Relaxed crystal structures

CeFe9Si4 (I4/mcm), relaxed in r2SCAN:
{"group": "I4/mcm", "cell": {"a": 8.008, "c": 11.554}, "sites": [["Ce", "4a", 0, 0, 0.25], ["Fe", "4d", 0, 0.5, 0], ["Fe", "16k", 0.0634, 0.2011, 0], ["Fe", "16l", 0.1152, 0.6152, 0.3216], ["Si", "16l", 0.1788, 0.6788, 0.1203]]}
